Relaxed point defects in PtSi64 (R-3m)

Each is one defect in a periodic cell, named by the atoms that it adds and removes. Nearby atoms may have rearranged, and its site needn't be the most stable one. Unless it was free, the lattice is the bulk crystal's, which may come from another functional.

One interstitial H atom (HPtSi64, charge +1), loosely relaxed in r2SCAN:
66
Lattice="7.7282 4.4619 6.3065 -7.7282 4.4619 6.3065 0 -8.9238 6.3065" pbc="T T T"
Si -0.005 -2.261 2.798
Si -1.929 1.116 2.767
Si 1.996 1.133 2.815
Si 0.024 0 3.509
Si -0.115 -6.591 5.815
Si -5.642 3.149 5.819
Si -1.895 -3.385 5.925
Si 1.954 -3.334 5.906
Si -3.814 -0.079 5.903
Si 0.018 0.006 5.876
Si 3.888 -0.009 5.904
Si -1.928 3.341 5.908
Si 1.937 3.342 5.922
Si 5.707 3.296 5.877
Pt -7.502 4.471 6.32
Si 0.048 -4.456 6.749
Si -1.879 -1.155 6.688
Si 1.939 -1.105 6.676
Si -3.774 2.109 6.747
Si 0.003 2.227 6.683
Si 3.825 2.197 6.74
Si -3.821 -4.463 9.045
Si 3.885 -4.456 9.041
Si -5.781 -1.108 9.038
Si -1.896 -1.113 9.047
Si 1.944 -1.114 9.038
Si 5.807 -1.103 9.014
Si 0.02 2.224 9.043
Si -1.916 5.58 9.032
Si 1.968 5.559 9.025
Si 0.028 -4.476 9.102
Si -3.844 2.216 9.097
Si 3.882 2.216 9.094
Si -3.845 -2.221 9.8
Si 0.021 -2.233 9.848
Si 3.88 -2.227 9.804
Si 1.939 1.104 9.849
Si 0.021 4.464 9.791
Si -1.918 -5.587 9.858
Si 1.969 -5.565 9.878
Si -5.786 1.104 9.855
Si -1.901 1.109 9.856
Si 5.804 1.089 9.879
Si 3.88 4.447 9.854
Si -3.82 4.455 9.859
Si -3.759 -2.098 12.146
Si 0.049 4.431 12.142
Si 0.019 -2.232 12.209
Si 3.834 -2.219 12.159
Si -1.869 1.136 12.214
Si 1.952 1.101 12.211
H -4.679 -4.444 12.629
Si 1.94 -3.355 12.98
Si -1.92 -3.338 12.982
Si 5.703 -3.33 13.027
Si 0.028 -0.014 13.021
Si 3.886 -0.008 12.995
Si -3.822 0.079 12.993
Si 1.957 3.327 12.988
Si -1.898 3.366 12.971
Si -5.599 -3.187 13.086
Si -0.124 6.574 13.073
Si 0.018 -0.009 15.388
Si -1.933 -1.129 16.135
Si 1.985 -1.139 16.092
Si -0.003 2.252 16.091

One interstitial H atom (HPtSi64, charge -1), loosely relaxed in r2SCAN:
66
Lattice="7.7282 4.4619 6.3065 -7.7282 4.4619 6.3065 0 -8.9238 6.3065" pbc="T T T"
Si 0.013 -2.271 2.722
Si -1.939 1.118 2.836
Si 1.969 1.122 2.768
Si 0.016 -0.027 3.503
Si 0.174 -6.513 5.763
Si 5.806 3.135 5.801
Si -1.939 -3.353 5.897
Si 1.959 -3.326 5.893
Si -3.857 0.004 5.895
Si 0.015 -0.023 5.872
Si 3.881 0.018 5.9
Si -5.821 3.327 5.9
Si -1.928 3.345 5.924
Si 1.928 3.342 5.914
Pt -0.337 -8.692 6.557
Si 0.039 -4.391 6.702
Si -1.932 -1.12 6.674
Si 1.955 -1.107 6.66
Si -3.87 2.229 6.706
Si -0.003 2.203 6.673
Si 3.862 2.235 6.699
H -1.955 -5.678 7.455
Si -3.864 -4.487 9.046
Si 3.878 -4.489 9.03
Si -5.773 -1.118 9.003
Si -1.925 -1.132 9.043
Si 1.941 -1.129 9.018
Si 5.803 -1.117 9.031
Si 0.011 2.207 9.033
Si -1.922 5.553 9.01
Si 0.012 -4.478 9.073
Si -3.86 2.224 9.065
Si 3.877 2.228 9.056
Si 1.937 5.58 9.05
Si -3.87 -2.253 9.815
Si 3.867 -2.255 9.791
Si 0.011 -2.242 9.84
Si -5.792 1.093 9.837
Si -1.926 1.098 9.838
Si 1.942 1.097 9.824
Si 5.802 1.105 9.841
Si 0.007 4.438 9.819
Si 3.857 4.456 9.848
Si -1.935 -5.575 9.889
Si 1.947 -5.578 9.864
Si -3.844 4.458 9.852
Si 3.762 -2.202 12.133
Si -3.834 -2.247 12.171
Si -0.003 -2.228 12.202
Si -1.934 1.099 12.204
Si 1.943 1.105 12.186
Si 0.039 4.361 12.183
Si -1.918 -3.364 12.977
Si 1.906 -3.357 12.994
Si -5.74 -3.332 13.02
Si -3.868 -0.025 12.978
Si 0.004 -0.002 12.997
Si 3.846 -0.011 12.986
Si -1.934 3.332 12.979
Si 1.967 3.307 12.962
Si -0.003 6.553 12.969
Si 5.747 -2.632 13.208
Si -0.003 -0.01 15.363
Si -1.935 -1.169 16.102
Si 0.024 2.246 16.072
Si 1.925 -1.119 16.157

One interstitial Mg atom (MgPtSi64, charge +2), relaxed in r2SCAN:
66
Lattice="7.7282 4.4619 6.3065 -7.7282 4.4619 6.3065 0 -8.9238 6.3065" pbc="T T T"
Si 0 -2.255 2.78
Si 2.036 1.083 2.839
Si -2.112 1.025 2.903
Si -0.011 -0.037 3.577
Si 0.469 -6.377 5.656
Si -1.967 -3.319 5.929
Si 1.961 -3.331 5.934
Si 0.004 0.005 5.935
Si 5.678 3.232 5.925
Si -5.749 3.295 5.901
Si -3.876 0.006 5.973
Si 3.864 -0.035 5.964
Si -1.926 3.346 5.959
Si 1.922 3.344 5.951
Si -0.012 -4.347 6.739
Si -1.935 -1.103 6.72
Si 1.928 -1.118 6.712
Si -0.002 2.223 6.726
Si -3.848 2.227 6.763
Si 3.791 2.16 6.768
Mg -0.101 -6.775 8.123
Si -5.75 -1.083 9.012
Si -3.873 -4.46 9.066
Si 3.878 -4.461 9.063
Si -1.925 -1.106 9.078
Si 1.95 -1.124 9.069
Si 5.797 -1.1 9.073
Si -3.86 2.22 9.117
Si -0.003 2.222 9.084
Si 3.843 2.194 9.119
Si -1.927 5.582 9.056
Si 1.904 5.573 9.066
Si -0.002 -4.397 9.155
Si -3.857 -2.232 9.833
Si -0.021 4.456 9.847
Si -1.983 -5.587 9.912
Si 1.965 -5.568 9.901
Si 0.006 -2.172 9.906
Si 3.877 -2.238 9.853
Si -5.801 1.109 9.879
Si -1.927 1.109 9.884
Si 1.908 1.09 9.882
Si 5.793 1.113 9.883
Si -3.796 4.428 9.925
Si 3.728 4.391 9.956
Si -3.742 -2.194 12.183
Si 3.819 -2.182 12.203
Si -1.911 1.119 12.244
Si 1.919 1.126 12.239
Si -0.009 4.46 12.199
Si 0.027 -2.222 12.259
Pt 7.631 -4.144 12.462
Si -5.572 -3.335 13.04
Si -1.882 -3.347 13.008
Si 1.939 -3.349 13.017
Si -3.845 0.008 13.016
Si 0.003 -0.001 13.048
Si 3.845 0.02 13.021
Si -1.923 3.345 13.028
Si 1.926 3.362 12.989
Si -0.015 6.661 13.043
Si 5.457 -3.507 13.143
Si -0.001 -0.013 15.412
Si 0.047 2.274 16.02
Si -1.954 -1.134 16.177
Si 1.943 -1.135 16.161

One interstitial Mg atom (MgPtSi64, charge +1, atomic moments summing to 0.3 μB), loosely relaxed in r2SCAN:
66
Lattice="7.7282 4.4619 6.3065 -7.7282 4.4619 6.3065 0 -8.9238 6.3065" pbc="T T T"
Si -0.005 -2.248 2.773
Si -2.107 1.027 2.899
Si 2.021 1.085 2.857
Si -0.022 -0.03 3.581
Si 0.659 -6.296 5.614
Si -1.957 -3.325 5.936
Si 1.955 -3.325 5.933
Si 0 0.006 5.942
Si -5.76 3.307 5.899
Si 5.697 3.254 5.914
Si -3.876 0 5.973
Si 3.871 -0.034 5.972
Si -1.929 3.346 5.957
Si 1.931 3.351 5.958
Si -1.938 -1.111 6.728
Si 1.928 -1.113 6.72
Si -0.001 2.227 6.724
Si -0.004 -4.339 6.753
Si -3.859 2.227 6.751
Si 3.81 2.168 6.757
Mg -0.114 -6.769 8.051
Si -5.777 -1.1 9.018
Si -3.874 -4.465 9.066
Si 3.871 -4.461 9.066
Si -1.936 -1.116 9.088
Si 1.939 -1.124 9.078
Si 5.795 -1.115 9.082
Si -3.874 2.217 9.11
Si -0.009 2.221 9.084
Si 3.847 2.192 9.109
Si -1.936 5.57 9.06
Si 1.908 5.565 9.068
Si -0.01 -4.392 9.151
Si -3.876 -2.239 9.845
Si -1.979 -5.591 9.909
Si 1.952 -5.566 9.907
Si -0.003 -2.18 9.92
Si 3.867 -2.241 9.863
Si -5.814 1.098 9.878
Si -1.94 1.105 9.886
Si 1.907 1.09 9.881
Si 5.792 1.105 9.884
Si -3.811 4.421 9.934
Si -0.022 4.454 9.856
Si 3.737 4.387 9.955
Si -3.764 -2.201 12.195
Si 3.823 -2.188 12.214
Si -1.92 1.117 12.249
Si 1.919 1.123 12.236
Si -0.01 4.469 12.208
Si 0.028 -2.225 12.266
Pt 7.666 -4.068 12.385
Si -1.89 -3.347 13.011
Si 1.942 -3.348 13.024
Si -3.86 0.004 13.018
Si -0.001 -0.006 13.041
Si 3.848 0.017 13.021
Si -1.919 3.342 13.04
Si 1.921 3.356 12.993
Si -0.02 6.687 13.034
Si 5.477 -3.504 13.139
Si -5.549 -3.372 13.095
Si -0.009 -0.028 15.393
Si 0.028 2.237 16.029
Si -1.961 -1.143 16.17
Si 1.936 -1.144 16.156

One interstitial Ag atom (AgPtSi64, charge +1), relaxed in r2SCAN:
66
Lattice="7.7282 4.4619 6.3065 -7.7282 4.4619 6.3065 0 -8.9238 6.3065" pbc="T T T"
Si 0.016 -2.248 2.764
Si -2.015 1.04 2.818
Si 1.959 1.127 2.773
Si 0.003 -0.002 3.502
Si 0.312 -6.464 5.79
Si 5.735 3.104 5.801
Si -1.916 -3.274 5.901
Si 2.048 -3.278 5.859
Si -3.887 0.014 5.949
Si 0.003 0.008 5.87
Si 3.866 -0.014 5.927
Si -5.731 3.339 5.879
Si -1.924 3.336 5.91
Si 1.94 3.352 5.912
Si 0.128 -4.273 6.711
Si -1.935 -1.066 6.706
Si 1.933 -1.091 6.676
Si -3.845 2.236 6.731
Si 0.009 2.224 6.676
Si 3.818 2.183 6.742
Ag -1.777 -5.825 7.199
Si 3.867 -4.469 9.037
Si -3.881 -4.446 9.049
Si -5.779 -1.097 9.007
Si 1.936 -1.119 9.036
Si 0.006 2.228 9.036
Si -1.943 5.554 8.999
Si 0.038 -4.431 9.098
Si -1.915 -1.095 9.061
Si 5.81 -1.1 9.06
Si 3.868 2.234 9.098
Si -3.846 2.254 9.083
Si 1.923 5.578 9.055
Si -3.859 -2.212 9.805
Si 3.872 -2.235 9.802
Si -5.775 1.115 9.823
Si 1.924 1.106 9.826
Si -0.016 4.46 9.806
Si -1.945 -5.588 9.865
Si 1.953 -5.578 9.862
Si 0.004 -2.204 9.871
Si -1.921 1.127 9.856
Si 5.806 1.12 9.854
Si 3.797 4.445 9.924
Si -3.857 4.473 9.878
Si 3.751 -2.209 12.148
Si -3.798 -2.208 12.155
Si -0.012 -2.214 12.226
Si -1.904 1.128 12.217
Si 1.891 1.147 12.181
Si -0.005 4.448 12.163
Pt 7.549 -4.27 12.579
Si -1.921 -3.358 12.958
Si -5.651 -3.317 13.037
Si 1.885 -3.35 13.006
Si -3.827 0.003 12.988
Si 0.002 0.005 13.027
Si 3.805 0.06 12.971
Si -1.926 3.354 13.007
Si 1.918 3.359 12.976
Si 0.043 6.621 13.028
Si 5.302 -3.715 13.112
Si 0.003 0.01 15.392
Si -1.945 -1.157 16.078
Si 1.937 -1.125 16.141
Si 0.034 2.271 16.1

One interstitial Ag atom (AgPtSi64, charge +3), loosely relaxed in r2SCAN:
66
Lattice="7.7282 4.4619 6.3065 -7.7282 4.4619 6.3065 0 -8.9238 6.3065" pbc="T T T"
Si -0.011 -2.265 2.779
Si -2.025 1.094 2.825
Si 2.101 0.999 2.9
Si 0.003 -0.047 3.565
Si -0.394 -6.427 5.702
Si -5.768 3.139 5.801
Si 5.726 3.312 5.85
Si -1.996 -3.305 5.901
Si 1.947 -3.325 5.901
Si -3.901 0.018 5.942
Si -0.013 0.003 5.917
Si 1.929 3.326 5.918
Si -1.911 3.358 5.916
Si 3.874 -0.003 5.982
Si -0.013 -4.328 6.729
Si -1.944 -1.087 6.719
Si 1.921 -1.108 6.697
Si -0.003 2.22 6.701
Si 3.843 2.22 6.76
Si -3.799 2.251 6.782
Ag 0.164 -6.697 8.216
Si -3.876 -4.457 9.043
Si 3.878 -4.461 9.03
Si 1.931 -1.1 9.046
Si 5.771 -1.102 9.012
Si -1.901 5.576 9.036
Si 1.933 5.552 9.008
Si -0.008 -4.356 9.138
Si -5.794 -1.089 9.059
Si -1.949 -1.116 9.068
Si -3.856 2.219 9.127
Si -0.006 2.221 9.055
Si 3.861 2.227 9.106
Si -3.883 -2.24 9.825
Si 3.862 -2.229 9.801
Si 0.016 4.455 9.817
Si -1.969 -5.554 9.872
Si 1.993 -5.56 9.881
Si 0.006 -2.147 9.894
Si -5.802 1.115 9.864
Si -1.915 1.095 9.865
Si 1.924 1.117 9.855
Si 5.788 1.098 9.858
Si 3.8 4.436 9.906
Si -3.707 4.407 9.97
Si 3.762 -2.178 12.14
Si -3.809 -2.221 12.169
Si 0.009 -2.206 12.236
Si -1.933 1.096 12.216
Si 1.903 1.135 12.21
Si -0.03 4.435 12.167
Pt -7.583 -4.22 12.569
Si 1.915 -3.367 12.971
Si 5.594 -3.364 13.05
Si -1.904 -3.346 12.993
Si -3.875 -0.006 12.996
Si -0.002 0.007 13.025
Si 3.836 0.02 13
Si -1.935 3.319 12.99
Si 1.91 3.364 13.015
Si -0.019 6.624 13.048
Si -5.406 -3.579 13.165
Si -0.007 -0.01 15.375
Si -0.017 2.256 16.048
Si 1.943 -1.154 16.081
Si -1.939 -1.13 16.123

One interstitial Ag atom (AgPtSi64, charge -1), loosely relaxed in r2SCAN:
66
Lattice="7.7282 4.4619 6.3065 -7.7282 4.4619 6.3065 0 -8.9238 6.3065" pbc="T T T"
Si 0.011 -2.263 2.781
Si 1.934 1.104 2.838
Si -2.019 0.999 2.858
Si -0.017 -0.045 3.595
Si 1.016 -5.941 5.559
Si -1.979 -3.285 5.938
Si 2.026 -3.282 5.931
Si 5.811 3.223 5.899
Si -5.865 3.364 5.91
Si -3.91 0.014 5.976
Si -0.002 -0.026 5.959
Si 3.876 -0.011 5.968
Si -1.928 3.303 5.961
Si 1.941 3.34 5.968
Si 0.007 2.196 6.736
Si 3.86 2.201 6.738
Si -3.918 2.252 6.724
Si 0.027 -4.11 6.786
Si -1.978 -1.086 6.753
Si 1.952 -1.092 6.754
Ag -0.5 -6.384 7.666
Si -3.854 -4.504 9.095
Si 3.891 -4.491 9.1
Si -5.82 -1.168 9.085
Si 5.798 -1.151 9.121
Si -1.968 -1.131 9.116
Si 1.941 -1.138 9.109
Si -3.891 2.217 9.093
Si 0.001 2.188 9.101
Si 3.866 2.203 9.095
Si -1.949 5.505 9.07
Si 1.922 5.524 9.088
Si 0.024 -4.378 9.179
Si -1.944 -5.629 9.907
Si 1.947 -5.576 9.919
Si -3.895 -2.282 9.898
Si 3.863 -2.268 9.899
Si -0.017 -2.182 9.945
Si -5.805 1.063 9.875
Si -1.96 1.1 9.893
Si 1.939 1.077 9.891
Si 5.795 1.092 9.882
Si -3.879 4.423 9.92
Si -0.018 4.417 9.887
Si 3.793 4.397 9.945
Si 1.954 1.075 12.247
Si -3.813 -2.263 12.257
Si 3.829 -2.269 12.254
Si 0.007 -2.236 12.288
Si -1.929 1.099 12.26
Si 0.009 4.38 12.251
Si -1.901 -3.394 13.023
Si 1.916 -3.366 13.046
Si -3.847 -0.039 13.048
Si 0.003 -0.017 13.045
Si 3.88 -0.046 13.043
Si 1.937 3.288 13.041
Si 0.005 6.601 13.029
Si 5.543 -3.563 13.107
Si -5.688 -3.341 13.111
Si -1.941 3.314 13.066
Si -0.002 -0.065 15.395
Si -0.013 2.168 16.145
Si -1.935 -1.206 16.159
Si 1.933 -1.177 16.164
Pt -0.062 0.763 18.223

One interstitial Ag atom (AgPtSi64, atomic moments summing to 0.3 μB), loosely relaxed in r2SCAN:
66
Lattice="7.7282 4.4619 6.3065 -7.7282 4.4619 6.3065 0 -8.9238 6.3065" pbc="T T T"
Si 0.008 -2.271 2.785
Si 1.93 1.104 2.816
Si -2.018 0.992 2.861
Si -0.011 -0.052 3.59
Si 0.888 -5.977 5.597
Si -1.983 -3.283 5.94
Si 2.02 -3.302 5.93
Si 5.808 3.204 5.897
Si -5.845 3.342 5.922
Si -3.897 0.025 5.968
Si 0.008 -0.032 5.953
Si 3.876 -0.002 5.959
Si -1.914 3.304 5.963
Si 1.935 3.338 5.962
Si -1.969 -1.08 6.748
Si 1.963 -1.099 6.739
Si 0.012 2.189 6.739
Si 3.847 2.203 6.749
Si -3.895 2.256 6.739
Si 0.014 -4.122 6.806
Ag -0.477 -6.428 7.731
Si -3.858 -4.501 9.1
Si 3.884 -4.494 9.096
Si -5.804 -1.165 9.064
Si -1.96 -1.122 9.112
Si 1.945 -1.139 9.097
Si 5.783 -1.137 9.111
Si -3.883 2.22 9.104
Si 0.003 2.188 9.102
Si 3.863 2.202 9.106
Si -1.943 5.505 9.065
Si 1.909 5.533 9.088
Si 0.021 -4.37 9.203
Si -1.95 -5.626 9.912
Si 1.946 -5.578 9.914
Si -3.883 -2.275 9.892
Si 3.862 -2.27 9.891
Si -0.012 -2.165 9.949
Si -5.801 1.062 9.873
Si -1.952 1.104 9.896
Si 1.937 1.075 9.89
Si 5.794 1.096 9.886
Si -3.877 4.435 9.909
Si -0.018 4.414 9.886
Si 3.78 4.402 9.939
Si 3.831 -2.261 12.246
Si 1.957 1.079 12.248
Si 0.013 4.378 12.247
Si -3.79 -2.27 12.251
Si 0.015 -2.217 12.295
Si -1.924 1.102 12.262
Si -1.881 -3.392 13.021
Si 1.917 -3.363 13.042
Si -3.84 -0.043 13.044
Si 3.879 -0.041 13.047
Si 1.953 3.298 13.024
Si 0.008 6.595 13.035
Si 5.549 -3.562 13.093
Si -5.698 -3.324 13.072
Si 0.009 0.003 13.068
Si -1.942 3.322 13.057
Si -0.003 -0.055 15.427
Si -0.017 2.211 16.142
Si -1.943 -1.209 16.156
Si 1.937 -1.173 16.174
Pt -0.1 0.7 18.182

One interstitial Ag atom (AgPtSi64, charge +2, atomic moments summing to 0.5 μB), relaxed in r2SCAN:
66
Lattice="7.7282 4.4619 6.3065 -7.7282 4.4619 6.3065 0 -8.9238 6.3065" pbc="T T T"
Si -0.008 -2.261 2.772
Si -2.015 1.093 2.807
Si 2.104 1.016 2.906
Si 0.007 -0.039 3.56
Si -0.418 -6.425 5.692
Si -5.733 3.174 5.838
Si -1.983 -3.312 5.91
Si 1.949 -3.325 5.904
Si -3.88 -0.008 5.942
Si -0.015 0.002 5.916
Si -1.925 3.349 5.918
Si 1.924 3.335 5.935
Si 5.732 3.295 5.859
Si 3.879 -0.006 5.975
Si -0.016 -4.329 6.723
Si -1.942 -1.104 6.717
Si 1.92 -1.106 6.691
Si -0.01 2.222 6.701
Si -3.807 2.207 6.76
Si 3.837 2.217 6.753
Ag 0.182 -6.681 8.181
Si -3.876 -4.461 9.045
Si 3.877 -4.46 9.038
Si 1.934 -1.1 9.045
Si 5.777 -1.103 9.015
Si -1.906 5.575 9.035
Si 1.934 5.559 9.028
Si 0 -4.36 9.138
Si -5.79 -1.091 9.052
Si -1.943 -1.117 9.07
Si -3.85 2.214 9.112
Si -0.004 2.22 9.059
Si 3.866 2.226 9.102
Si -3.881 -2.238 9.828
Si 3.859 -2.23 9.806
Si 0.01 4.455 9.818
Si -1.964 -5.559 9.87
Si 1.99 -5.567 9.896
Si 0.007 -2.151 9.893
Si -5.799 1.117 9.861
Si -1.919 1.095 9.868
Si 1.926 1.116 9.855
Si 5.793 1.099 9.862
Si 3.809 4.435 9.903
Si -3.722 4.405 9.96
Si -3.821 -2.202 12.175
Si -0.005 -2.212 12.24
Si 3.752 -2.192 12.151
Si -1.926 1.106 12.223
Si 1.91 1.129 12.214
Si -0.017 4.442 12.171
Pt -7.599 -4.206 12.548
Si 1.897 -3.359 12.988
Si 5.576 -3.369 13.032
Si -1.925 -3.347 12.988
Si -3.87 0.007 12.997
Si -0.002 0.003 13.027
Si 3.837 0.012 12.999
Si -1.93 3.332 12.992
Si 1.913 3.355 13.006
Si -0.022 6.635 13.036
Si -5.419 -3.557 13.161
Si -0.002 -0.01 15.382
Si -0.016 2.259 16.04
Si -1.941 -1.133 16.127
Si 1.943 -1.149 16.11

One interstitial Fe atom (FePtSi64, charge +2, atomic moments summing to 2.3 μB), loosely relaxed in r2SCAN:
66
Lattice="7.7282 4.4619 6.3065 -7.7282 4.4619 6.3065 0 -8.9238 6.3065" pbc="T T T"
Pt 0.057 0.108 0.268
Si 0.003 -2.258 2.757
Si -1.985 1.16 2.759
Si 2.06 1.067 2.872
Si 0.021 -0.004 3.503
Si -0.233 -6.535 5.84
Si -1.963 -3.339 5.903
Si 1.951 -3.328 5.907
Si -3.872 -0.007 5.931
Si -0.016 0.01 5.873
Si -5.739 3.223 5.851
Si 1.916 3.341 5.913
Si 5.725 3.307 5.851
Si -1.926 3.352 5.918
Si 3.876 -0.005 5.969
Si 0.007 -4.38 6.726
Si -1.927 -1.115 6.699
Si 1.912 -1.102 6.674
Si -0.009 2.22 6.687
Si 3.84 2.223 6.737
Si -3.816 2.213 6.751
Fe 0.089 -6.699 8.285
Si -3.877 -4.456 9.036
Si 3.857 -4.47 9.03
Si -5.798 -1.091 9.046
Si 1.929 -1.097 9.029
Si 5.799 -1.112 9.049
Si -0.002 2.22 9.041
Si -1.915 5.585 9.029
Si 1.948 5.573 9.041
Si -0.024 -4.409 9.092
Si -1.926 -1.122 9.056
Si -3.854 2.218 9.1
Si 3.871 2.232 9.088
Si -3.877 -2.229 9.804
Si 3.856 -2.231 9.793
Si 1.929 1.122 9.844
Si 0.01 4.455 9.8
Si 1.948 -5.587 9.864
Si -1.962 -5.548 9.871
Si 0.02 -2.188 9.884
Si -5.795 1.116 9.864
Si -1.912 1.099 9.859
Si 5.798 1.104 9.857
Si -3.745 4.418 9.939
Si 3.849 4.452 9.886
Si 3.736 -2.182 12.136
Si -0.023 4.401 12.149
Si -3.831 -2.19 12.154
Si -0.011 -2.211 12.237
Si -1.92 1.108 12.215
Si 1.916 1.125 12.202
Si 1.895 -3.358 12.995
Si -1.94 -3.344 12.985
Si 5.589 -3.311 13.01
Si -3.86 0.013 12.988
Si 0.002 0.012 13.028
Si 3.845 0.014 12.991
Si -1.926 3.321 13.009
Si 1.92 3.349 12.995
Si 0.006 6.569 13.019
Si -5.532 -3.42 13.15
Si -0.003 0.003 15.388
Si -1.942 -1.125 16.129
Si 1.941 -1.129 16.123
Si 0.008 2.249 16.129

One interstitial Fe atom (FePtSi64, charge +4, atomic moments summing to 3.4 μB), loosely relaxed in r2SCAN:
66
Lattice="7.7282 4.4619 6.3065 -7.7282 4.4619 6.3065 0 -8.9238 6.3065" pbc="T T T"
Si -0.009 -2.268 2.782
Si -1.973 1.12 2.812
Si 1.995 1.059 2.895
Si -0.003 -0.036 3.56
Si -0.306 -6.496 5.758
Si -5.734 3.146 5.841
Si -1.961 -3.35 5.918
Si 1.967 -3.329 5.913
Si -3.88 0.002 5.929
Si -0.015 0.002 5.915
Si 3.861 0.005 5.943
Si 1.92 3.336 5.934
Si 5.732 3.282 5.865
Si -1.902 3.354 5.933
Si 0.034 -4.377 6.745
Si -1.932 -1.109 6.714
Si 1.92 -1.104 6.688
Si 0.002 2.217 6.708
Si -3.789 2.232 6.774
Si 3.839 2.218 6.759
Fe 0.105 -6.707 8.16
Si -3.864 -4.47 9.042
Si 3.858 -4.47 9.027
Si 1.933 -1.1 9.039
Si 5.763 -1.097 9.011
Si -1.915 5.587 9.037
Si 1.935 5.563 9.025
Si -0.014 -4.417 9.134
Si -5.788 -1.088 9.053
Si -1.95 -1.115 9.066
Si -3.86 2.219 9.117
Si -0.003 2.217 9.057
Si 3.863 2.228 9.111
Si -3.88 -2.244 9.813
Si 3.857 -2.236 9.795
Si 0.009 4.456 9.804
Si -1.947 -5.557 9.887
Si 1.952 -5.564 9.879
Si 0.007 -2.157 9.874
Si -5.797 1.115 9.87
Si -1.914 1.108 9.868
Si 1.925 1.119 9.861
Si 5.791 1.098 9.865
Si -3.76 4.434 9.908
Si 3.825 4.452 9.887
Si 3.758 -2.205 12.135
Si -0.027 4.408 12.146
Si -3.812 -2.2 12.161
Si -0.007 -2.214 12.23
Si -1.913 1.105 12.218
Si 1.922 1.12 12.215
Pt -7.617 -4.322 12.614
Si 1.901 -3.356 12.982
Si -1.922 -3.342 12.995
Si -3.847 0.007 12.991
Si 0.01 0.012 13.024
Si 3.855 -0.003 13.001
Si -1.94 3.33 12.972
Si 1.926 3.358 13.004
Si 5.629 -3.296 13.061
Si 0.024 6.581 13.052
Si -5.579 -3.333 13.159
Si -0.002 -0.006 15.39
Si -0.016 2.273 16.045
Si -1.947 -1.117 16.136
Si 1.949 -1.142 16.114

One interstitial Fe atom (FePtSi64, charge -2), loosely relaxed in r2SCAN:
66
Lattice="7.7282 4.4619 6.3065 -7.7282 4.4619 6.3065 0 -8.9238 6.3065" pbc="T T T"
Si 0.01 -2.271 2.738
Si -1.919 1.073 2.8
Si 1.969 1.121 2.772
Si 0.03 -0.031 3.52
Si 5.677 3.238 5.849
Si -1.952 3.343 5.848
Si -0.091 -6.482 5.947
Si -1.933 -3.368 5.918
Si 1.921 -3.337 5.901
Si -3.863 -0.026 5.942
Si -0.001 -0.009 5.882
Si 3.864 -0.006 5.926
Si -5.652 3.36 5.88
Si 1.938 3.37 5.927
Si -0.015 2.234 6.642
Si -1.929 -1.148 6.697
Si 1.922 -1.114 6.694
Si -3.83 2.191 6.733
Si 0.022 -4.347 6.817
Si 3.809 2.205 6.753
Fe -1.992 -5.511 7.124
Si -3.798 -4.476 8.934
Si 3.875 -4.47 9.02
Si 5.81 -1.108 9.035
Si 0.005 2.233 9.011
Si -1.933 5.551 9.012
Si 1.971 5.587 9.039
Si 0.045 -4.458 9.129
Si -5.794 -1.141 9.051
Si -1.909 -1.12 9.06
Si 1.948 -1.131 9.058
Si -3.855 2.22 9.094
Si 3.881 2.228 9.103
Si -1.902 -5.62 9.798
Si -3.843 -2.269 9.794
Si 3.888 -2.242 9.828
Si -5.8 1.086 9.847
Si 1.921 1.108 9.828
Si 0.019 4.467 9.794
Si 1.968 -5.585 9.88
Si 0.011 -2.227 9.888
Si -1.914 1.109 9.857
Si 5.807 1.1 9.876
Si -3.851 4.454 9.872
Si 3.864 4.458 9.893
Si -3.841 -2.215 12.158
Si 0.006 -2.216 12.246
Si 3.883 -2.161 12.168
Si -1.924 1.119 12.224
Si 1.879 1.134 12.191
Si 0.015 4.453 12.156
Si 3.775 0.059 12.902
Si -1.941 -3.363 12.962
Si -5.73 -3.271 13.042
Si 1.976 -3.31 12.985
Si -3.873 0.005 12.968
Si -0.014 0.004 13.048
Si 1.913 3.34 13.002
Si -1.921 3.357 12.987
Si -0.014 6.622 12.999
Si 5.616 -3.383 13.12
Si 0.016 0.01 15.428
Si -1.954 -1.163 16.107
Si 2.017 -1.106 16.124
Si -0.013 2.261 16.193
Pt -0.059 0.076 18.665

One interstitial Fe atom (FePtSi64, charge -1, atomic moments summing to 1.8 μB), loosely relaxed in r2SCAN:
66
Lattice="7.7282 4.4619 6.3065 -7.7282 4.4619 6.3065 0 -8.9238 6.3065" pbc="T T T"
Si 0.009 -2.249 2.753
Si -1.948 1.111 2.803
Si 1.956 1.123 2.775
Si 0.009 -0.002 3.515
Si -1.927 -3.321 5.92
Si 1.963 -3.315 5.909
Si -3.868 -0.012 5.943
Si -0.003 0.001 5.883
Si 3.868 0.002 5.929
Si 5.686 3.176 5.86
Si -5.655 3.345 5.896
Si -1.939 3.34 5.921
Si 1.921 3.364 5.93
Si -0.022 -6.496 5.958
Si -1.934 -1.107 6.715
Si 1.926 -1.098 6.702
Si -0.009 2.226 6.684
Si 0.039 -4.316 6.777
Si -3.83 2.194 6.761
Si 3.793 2.206 6.768
Fe -1.854 -5.567 7.407
Si -3.818 -4.47 9.01
Si 3.862 -4.474 9.038
Si 0.014 2.228 9.046
Si -1.937 5.552 9.035
Si 0.011 -4.449 9.123
Si -5.797 -1.127 9.065
Si -1.92 -1.104 9.073
Si 1.934 -1.122 9.069
Si 5.802 -1.106 9.052
Si -3.856 2.227 9.114
Si 3.865 2.235 9.117
Si 1.943 5.576 9.059
Si -3.851 -2.246 9.813
Si 3.875 -2.241 9.827
Si 0.001 4.46 9.822
Si -1.927 -5.598 9.893
Si 1.937 -5.584 9.874
Si -0.008 -2.217 9.887
Si -5.8 1.1 9.858
Si -1.916 1.118 9.874
Si 1.924 1.105 9.868
Si 5.804 1.107 9.87
Si -3.861 4.463 9.877
Si 3.846 4.468 9.891
Si -3.842 -2.22 12.172
Si -0.009 -2.212 12.248
Si 3.836 -2.216 12.177
Si -1.914 1.122 12.236
Si 1.917 1.112 12.226
Si 0.012 4.436 12.176
Si -1.947 -3.357 12.988
Si -5.736 -3.284 13.047
Si 1.925 -3.333 13.014
Si -3.855 -0.001 12.987
Si 3.839 0.011 12.951
Si 1.923 3.33 13.018
Si -1.925 3.356 13.003
Si 0.005 6.609 13.014
Si 5.625 -3.406 13.087
Si -0.005 0.006 13.063
Si 0.002 0.01 15.442
Si -1.965 -1.166 16.124
Si 1.986 -1.121 16.145
Si -0.016 2.269 16.198
Pt -0.075 0.051 18.591
